Relaxed crystal structures

BiInSe2 (R-3m), relaxed in r2SCAN+rVV10:
{"group": "R-3m", "cell": {"a": 4.256, "c": 21.459}, "sites": [["In", "3a", 0, 0, 0], ["Bi", "3b", 0, 0, 0.5], ["Se", "6c", 0, 0, 0.2451]]}

TlBiSe2 (Fd-3m), relaxed in r2SCAN+rVV10:
{"group": "Fd-3m", "origin": 2, "cell": {"a": 12.318}, "sites": [["Tl", "16c", 0, 0, 0], ["Bi", "16d", 0.5, 0.5, 0.5], ["Se", "32e", 0.2591, 0.2591, 0.2591]]}

TlSbPo2 (P63/mmc), relaxed in r2SCAN+rVV10:
{"group": "P6_3/mmc", "cell": {"a": 4.506, "c": 16.14}, "sites": [["Tl", "2d", "1/3", "2/3", 0.75], ["Sb", "2a", 0, 0, 0], ["Po", "4f", "1/3", "2/3", 0.1113]]}

BiInSe2 (P63/mmc), relaxed in r2SCAN+rVV10:
{"group": "P6_3/mmc", "cell": {"a": 4.197, "c": 14.899}, "sites": [["In", "2d", "1/3", "2/3", 0.75], ["Bi", "2a", 0, 0, 0], ["Se", "4f", "1/3", "2/3", 0.1142]]}
